Relaxed structures: Ti6N5

One point defect at a time was put into Ti6N5: N vacancy (site 1 of 3); N vacancy (site 2 of 3); N interstitial. The perfect cell has 33 atoms. Its lattice was held, and the atoms relaxed.

Ti6N5 (C2/m), relaxed in PBEsol:
{"group": "C2/m", "cell": {"a": 5.151, "b": 8.902, "c": 5.15, "beta": 109.53}, "sites": [["N", "2a", 0, 0, 0], ["N", "4g", 0, 0.3347, 0], ["N", "4h", 0, 0.1657, 0.5], ["Ti", "4i", 0.2369, 0, 0.7626], ["Ti", "8j", 0.241, 0.1752, 0.2461]]}

A neutral N vacancy (site 1 of 3) in Ti6N5 (C2/m), 33-atom cell, relaxed in r2SCAN:
{"group": "C2/m", "cell": {"a": 9.918, "b": 8.962, "c": 8.469, "beta": 115.27}, "sites": [["N", "4g", 0, 0.3348, 0], ["N", "4h", 0, 0.3348, 0.5], ["N", "4i", 0.1662, 0.5, 0.3331], ["N", "8j", 0.1666, 0.1656, 0.8339], ["N", "8j", 0.1673, 0.1657, 0.332], ["Ti", "4i", 0.0003, 0, 0.7616], ["Ti", "4i", 0.1673, 0.5, 0.5737], ["Ti", "4i", 0.1681, 0.5, 0.0931], ["Ti", "8j", 0.005, 0.3242, 0.253], ["Ti", "8j", 0.1677, 0.1797, 0.0812], ["Ti", "8j", 0.1698, 0.1746, 0.5871]]}

A neutral N vacancy (site 1 of 3) in Ti6N5 (C2/m), 33-atom cell, relaxed in PBEsol:
{"group": "C2/m", "cell": {"a": 9.856, "b": 8.902, "c": 8.414, "beta": 115.25}, "sites": [["N", "4g", 0, 0.3347, 0], ["N", "4h", 0, 0.3348, 0.5], ["N", "4i", 0.1659, 0.5, 0.3329], ["N", "8j", 0.1666, 0.1653, 0.8341], ["N", "8j", 0.1671, 0.1652, 0.3317], ["Ti", "4i", 0.0003, 0, 0.7601], ["Ti", "4i", 0.1671, 0.5, 0.5725], ["Ti", "4i", 0.1679, 0.5, 0.094], ["Ti", "8j", 0.0052, 0.3236, 0.2533], ["Ti", "8j", 0.1676, 0.1801, 0.0811], ["Ti", "8j", 0.1701, 0.1751, 0.5873]]}

A neutral N vacancy (site 2 of 3) in Ti6N5 (C2/m), 33-atom cell, relaxed in r2SCAN:
32
Lattice="-0.8537 -4.4809 -4.8849 -0.8537 4.4809 -4.8849 6.9224 0 -4.8796" pbc="T T T"
Ti 5.253 -2.918 -10.955
Ti 5.271 2.911 -10.968
Ti 5.122 0.01 -10.92
N -1.698 -0.005 -9.768
N 3.467 -0.005 -9.768
N 0.885 1.475 -9.768
N 6.066 1.482 -9.757
N 6.071 -1.489 -9.749
Ti 4.423 -4.471 -8.61
Ti 4.275 -1.57 -8.562
Ti 1.848 0.045 -8.569
Ti 4.292 1.563 -8.575
Ti 1.727 -2.944 -8.534
Ti 1.698 2.924 -8.54
N 5.2 -2.982 -7.323
N 2.61 -1.483 -7.33
N 2.616 1.489 -7.322
N 5.2 2.981 -7.323
Ti 0.775 -4.436 -6.082
Ti 3.493 -2.946 -6.09
Ti 0.925 -1.557 -6.111
Ti 0.896 1.537 -6.117
Ti 3.557 2.914 -6.125
Ti 3.368 0.008 -6.031
N 4.328 -1.489 -4.897
N 1.738 0.007 -4.883
N 4.333 1.482 -4.889
Ti -0.017 -2.946 -3.677
Ti 0.109 0.008 -3.735
Ti -0.08 2.914 -3.641
N 0.866 -1.483 -2.436
N 0.861 1.489 -2.444

A neutral N vacancy (site 2 of 3) in Ti6N5 (C2/m), 33-atom cell, relaxed in PBEsol:
32
Lattice="-0.8495 -4.4512 -4.8542 -0.8495 4.4512 -4.8542 6.8774 0 -4.8471" pbc="T T T"
Ti 5.218 -2.896 -10.884
Ti 5.235 2.889 -10.895
Ti 5.085 0.008 -10.848
N 6.029 -1.475 -9.686
N -1.686 -0.005 -9.707
N 3.44 -0.005 -9.705
N 0.877 1.454 -9.706
N 6.027 1.472 -9.693
Ti 4.395 -4.443 -8.557
Ti 1.717 -2.931 -8.479
Ti 4.245 -1.562 -8.51
Ti 1.84 0.048 -8.51
Ti 4.262 1.556 -8.521
Ti 1.683 2.9 -8.494
N 5.165 -2.964 -7.275
N 2.589 -1.474 -7.285
N 2.596 1.484 -7.273
N 5.165 2.961 -7.275
Ti 0.92 -1.551 -6.064
Ti 0.885 1.52 -6.079
Ti 3.535 2.894 -6.086
Ti 0.763 -4.403 -6.048
Ti 3.475 -2.917 -6.047
Ti 3.344 0.009 -5.993
N 4.3 -1.475 -4.865
N 1.726 0.009 -4.852
N 4.302 1.472 -4.858
Ti -0.023 -2.917 -3.656
Ti 0.108 0.009 -3.711
Ti -0.083 2.894 -3.618
N 0.863 -1.474 -2.419
N 0.856 1.484 -2.431

A neutral N interstitial in Ti6N5 (C2/m), 33-atom cell, relaxed in r2SCAN:
{"group": "C2/m", "cell": {"a": 9.918, "b": 8.962, "c": 8.469, "beta": 115.27}, "sites": [["N", "2b", 0, 0.5, 0], ["N", "2d", 0, 0.5, 0.5], ["N", "4g", 0, 0.1663, 0], ["N", "4h", 0, 0.1654, 0.5], ["N", "4i", 0.1664, 0, 0.3334], ["N", "8j", 0.1676, 0.3338, 0.8338], ["N", "8j", 0.1676, 0.3347, 0.3331], ["Ti", "4i", 0.0006, 0.5, 0.7554], ["Ti", "4i", 0.1656, 0, 0.0933], ["Ti", "4i", 0.1667, 0, 0.5726], ["Ti", "8j", 0.005, 0.1737, 0.2541], ["Ti", "8j", 0.1617, 0.3262, 0.0779], ["Ti", "8j", 0.166, 0.3324, 0.5852]]}

A neutral N interstitial in Ti6N5 (C2/m), 33-atom cell, relaxed in PBEsol:
{"group": "C2/m", "cell": {"a": 9.856, "b": 8.902, "c": 8.414, "beta": 115.25}, "sites": [["N", "2b", 0, 0.5, 0], ["N", "2d", 0, 0.5, 0.5], ["N", "4g", 0, 0.166, 0], ["N", "4h", 0, 0.1653, 0.5], ["N", "4i", 0.1661, 0, 0.3333], ["N", "8j", 0.1677, 0.3337, 0.834], ["N", "8j", 0.1677, 0.3349, 0.3329], ["Ti", "4i", 0.0006, 0.5, 0.7549], ["Ti", "4i", 0.1656, 0, 0.0941], ["Ti", "4i", 0.1666, 0, 0.5717], ["Ti", "8j", 0.0055, 0.1743, 0.2543], ["Ti", "8j", 0.1612, 0.3258, 0.0777], ["Ti", "8j", 0.1659, 0.3323, 0.5851]]}
